Relaxed surfaces of Y3InN (Pm-3m)

Miller indices refer to the conventional cell with roughly a = 4.8 Å. A slab's termination, or an adsorbate's site, needn't be the most stable one. Unless it was free, the lattice is the bulk crystal's, which may come from another functional.

A (100) slab (3 In, 3 N and 9 Y atoms), relaxed in r2SCAN+rVV10 with the first 5 atoms held:
15
Lattice="4.7945 0 0 0 4.7945 0 0 0 27.2864" pbc="T T F"
Y 2.397 0 12.445
Y 0 2.397 12.445
N 2.397 2.397 12.445
In 0 0 14.842
Y 2.397 2.397 14.842
Y 2.397 0 7.548
Y 0 2.397 7.548
N 2.397 2.397 7.712
In 0 0 10.018
Y 2.397 2.397 10.036
Y 2.397 0 17.262
Y 0 2.397 17.262
N 2.397 2.397 17.285
In 0 0 19.414
Y 2.397 2.397 19.644

A (110) slab (5 In, 5 N and 15 Y atoms), relaxed in r2SCAN+rVV10:
25
Lattice="4.7945 0 0 0 6.7805 0 0 0 32.2513" pbc="T T F"
Y 2.397 1.861 7.904
Y 0 6.643 9.207
N 2.397 0.155 9.324
In 0 3.262 9.474
Y 2.397 4.963 10.844
Y 2.397 1.595 11.164
N 2.397 3.407 12.731
In 0 6.762 12.722
Y 0 3.422 12.751
Y 2.397 5.14 14.385
Y 2.397 1.744 14.465
Y 0 0.016 16.126
N 2.397 0.014 16.126
In 0 3.425 16.126
Y 2.397 1.744 17.787
Y 2.397 5.14 17.866
Y 0 3.422 19.5
N 2.397 3.407 19.52
In 0 6.762 19.529
Y 2.397 1.595 21.088
Y 2.397 4.963 21.407
In 0 3.262 22.777
N 2.397 0.155 22.927
Y 0 6.643 23.044
Y 2.397 1.861 24.347

A (211) slab (6 In, 6 N and 18 Y atoms), relaxed in r2SCAN+rVV10:
30
Lattice="6.7805 0 0 0 8.3044 0 0 0 27.0442" pbc="T T F"
Y 5.488 8.148 7.681
Y 3.252 2.662 8.676
In 6.677 2.68 8.74
N 6.678 6.901 8.831
Y 1.759 5.663 9.257
Y 5.154 5.381 9.585
N 3.309 4.108 10.472
Y 0.1 8.297 10.634
In 3.469 8.276 10.567
Y 1.55 2.895 11.543
Y 4.968 2.677 11.626
Y 3.328 5.564 12.444
N 6.778 1.403 12.594
In 6.729 5.522 12.551
Y 1.787 0.087 13.49
Y 5.177 8.218 13.555
In 3.339 2.783 14.493
N 3.387 6.902 14.451
Y 6.718 2.74 14.6
Y 1.578 5.627 15.418
Y 4.94 5.409 15.501
Y 3.491 0.008 16.411
In 0.079 0.028 16.477
N 6.699 4.196 16.572
Y 1.764 2.923 17.459
Y 5.149 2.642 17.788
N 3.287 1.403 18.213
In 3.286 5.625 18.305
Y 6.642 5.642 18.368
Y 2.098 0.156 19.363

A (221) slab (14 In, 14 N and 42 Y atoms), relaxed in r2SCAN+rVV10:
70
Lattice="6.7805 0 0 0 20.3415 0 0 0 26.4873" pbc="T T F"
Y 3.39 0.384 7.552
In 0 20.293 7.846
Y 1.64 17.568 8.321
Y 5.14 17.568 8.321
Y 1.769 7.424 8.59
Y 5.011 7.424 8.59
N 3.39 2.223 8.666
N 0 12.471 8.874
Y 3.39 4.5 8.994
Y 0 14.584 9.036
In 3.39 14.747 9.244
In 0 4.727 9.349
Y 1.706 11.639 9.762
Y 5.075 11.639 9.762
Y 1.653 1.805 10.032
Y 5.127 1.805 10.032
N 0 17.008 9.972
N 3.39 6.771 10.114
Y 0 19.248 10.818
In 3.39 19.232 10.782
In 0 8.961 10.929
Y 3.39 8.961 11.071
Y 1.681 16.382 11.53
Y 5.1 16.382 11.53
N 3.39 11.243 11.643
N 0 1.161 11.691
Y 1.703 6.156 11.725
Y 5.077 6.156 11.725
Y 3.39 13.536 12.272
In 0 13.576 12.352
In 3.39 3.401 12.487
Y 0 3.392 12.555
N 3.39 15.816 13.145
Y 1.695 0.565 13.244
Y 5.085 0.565 13.244
Y 1.695 10.736 13.244
Y 5.085 10.736 13.244
N 0 5.655 13.342
Y 3.39 18.079 13.932
In 0 18.071 14
In 3.39 7.896 14.135
Y 0 7.935 14.215
N 0 10.229 14.845
Y 1.687 15.316 14.762
Y 5.094 15.316 14.762
N 3.39 20.31 14.796
Y 1.709 5.09 14.957
Y 5.071 5.09 14.957
Y 0 12.511 15.417
In 3.39 12.51 15.558
In 0 2.24 15.706
Y 3.39 2.224 15.67
N 0 14.7 16.373
N 3.39 4.463 16.515
Y 1.737 19.667 16.455
Y 5.043 19.667 16.455
Y 1.684 9.833 16.725
Y 5.096 9.833 16.725
In 3.39 16.744 17.139
In 0 6.725 17.243
Y 3.39 6.888 17.451
Y 0 16.972 17.493
N 3.39 9.001 17.613
N 0 19.248 17.821
Y 1.621 14.048 17.897
Y 5.159 14.048 17.897
Y 1.75 3.904 18.166
Y 5.03 3.904 18.166
In 3.39 1.178 18.642
Y 0 0.746 18.936

A (311) slab (16 In, 16 N and 48 Y atoms), relaxed in r2SCAN+rVV10:
80
Lattice="11.7442 0 0 -3.9147 12.9837 0 0 0 26.8649" pbc="T T F"
N 5.587 12.306 8.043
Y 7.886 0.621 8.282
Y 4.959 10.331 8.28
Y 0.803 3.786 8.434
Y 6.858 3.774 8.404
Y 5.833 7.126 8.402
Y -1.112 10.284 8.429
In 2.074 0.622 8.605
In 0.061 7.103 8.612
N 5.962 1.888 9.194
N 4.048 8.213 9.188
Y 7.001 12.733 9.601
Y 3.892 2.935 9.692
Y 2.896 6.2 9.69
Y 1.974 9.406 9.667
Y 0.98 12.726 9.669
Y 8.944 6.243 9.757
In 9.733 2.959 9.891
In 7.797 9.407 9.88
N 1.924 4.122 10.438
N 0.003 10.623 10.424
In 5.897 5.32 11.225
In 3.907 11.8 11.242
Y 6.824 2.027 11.305
Y 0.991 2.059 11.303
Y 0.009 5.319 11.311
Y -0.952 8.56 11.298
Y 4.852 8.573 11.299
Y -1.937 11.822 11.289
N 0.018 0.001 12.023
N 9.766 6.489 12.008
Y 2.981 4.437 12.647
Y 1.034 10.94 12.626
Y 6.829 10.937 12.648
Y 9.776 1.146 12.656
In 3.926 1.185 12.712
Y 8.781 4.433 12.689
In 1.969 7.675 12.705
Y 7.813 7.656 12.685
N 7.835 2.346 13.436
N 5.867 8.867 13.429
Y 0.923 0.274 14.239
Y 6.873 0.276 14.217
In -0.012 3.538 14.16
Y 5.888 3.557 14.18
Y -1.023 6.776 14.218
Y 4.921 6.781 14.176
In -1.969 10.028 14.153
Y 3.925 10.067 14.209
N 1.94 11.212 14.842
N 3.935 4.724 14.857
Y 8.85 2.64 15.566
Y 2.909 2.654 15.567
Y 1.949 5.895 15.554
In 7.804 5.894 15.64
Y 0.967 9.154 15.562
Y 6.877 9.186 15.56
Y -0.02 12.375 15.576
In 5.88 12.397 15.623
N 1.954 0.59 16.441
N 0.033 7.091 16.426
In 5.904 1.806 16.985
In 3.969 8.254 16.974
Y 4.757 4.97 17.108
Y -0.016 1.807 17.198
Y -0.939 5.013 17.175
Y -1.935 8.278 17.173
Y -2.937 11.471 17.196
Y 2.786 11.464 17.264
N 9.653 3 17.677
N 7.739 9.325 17.67
In 1.896 4.11 18.253
In -0.116 10.591 18.259
Y 3.069 0.93 18.436
Y 1.155 7.427 18.431
Y 7.869 4.087 18.463
Y 6.843 7.439 18.461
Y 8.742 0.882 18.585
Y 5.815 10.592 18.583
N 4.2 11.89 18.822

A (221) slab (7 In, 7 N and 21 Y atoms), relaxed in r2SCAN+rVV10 with the first 15 atoms held:
35
Lattice="6.7805 0 0 3.3903 10.1708 0 0 0 25.6882" pbc="T T F"
Y 1.695 0.565 10.846
Y 5.085 0.565 10.846
N 6.781 5.65 10.846
In 3.39 7.911 11.645
Y 6.781 7.911 11.645
N 3.39 0 12.445
Y 1.695 5.085 12.445
Y 5.085 5.085 12.445
Y 3.39 2.26 13.244
In 6.781 2.26 13.244
N 3.39 4.52 14.043
Y 5.085 9.606 14.043
Y 8.476 9.606 14.043
Y 3.39 6.781 14.842
In 6.781 6.781 14.842
Y 1.621 1.831 7.727
Y 5.159 1.831 7.727
N 3.39 6.938 8.099
Y 3.39 9.05 8.21
In 6.781 9.251 8.493
Y 5.093 6.118 9.007
Y 8.468 6.118 9.007
N 6.781 1.225 9.266
In 3.39 3.384 10.067
Y 6.781 3.395 10.207
N 3.39 9.056 15.648
Y 1.738 3.913 15.691
Y 5.043 3.913 15.691
In 3.39 1.028 16.343
Y 6.781 1.214 16.642
N 6.781 3.49 17.051
Y 5.028 8.47 17.302
Y 8.533 8.47 17.302
In 3.39 5.779 17.848
Y 6.781 5.315 18.176

A (311) slab (8 In, 8 N and 24 Y atoms), relaxed in r2SCAN+rVV10 with the first 15 atoms held:
40
Lattice="6.7805 0 0 3.3903 11.2442 0 0 0 26.1421" pbc="T T F"
Y 1.695 1.533 11.264
Y 5.085 1.533 11.264
In 3.39 7.155 11.264
Y 6.781 7.155 11.264
N 0 0 11.987
Y 3.39 4.089 12.71
In 6.781 4.089 12.71
Y 5.085 9.711 12.71
Y 8.476 9.711 12.71
N 6.781 8.178 13.432
In 3.39 1.022 14.155
Y 6.781 1.022 14.155
Y 5.085 6.644 14.155
Y 8.476 6.644 14.155
N 3.39 5.111 14.878
N 3.39 8.872 8.048
Y 5.092 7.686 8.298
Y 8.469 7.686 8.298
Y 3.39 1.931 8.422
In 6.781 2.17 8.612
N 6.781 6.189 9.224
Y 3.39 10.346 9.61
Y 1.665 4.609 9.718
Y 5.115 4.609 9.718
In 6.781 10.181 9.891
N 3.39 3.049 10.441
Y 1.697 3.555 15.586
Y 5.084 3.555 15.586
Y 6.781 9.213 15.562
In 3.39 9.174 15.658
N 6.781 2.051 16.42
In 6.781 6.174 16.99
Y 3.39 5.99 17.111
Y 1.711 0.516 17.168
Y 5.07 0.516 17.168
N 6.781 10.062 17.7
In 3.39 2.989 18.267
Y 6.781 3.213 18.444
Y 5.153 8.68 18.501
Y 8.408 8.68 18.501
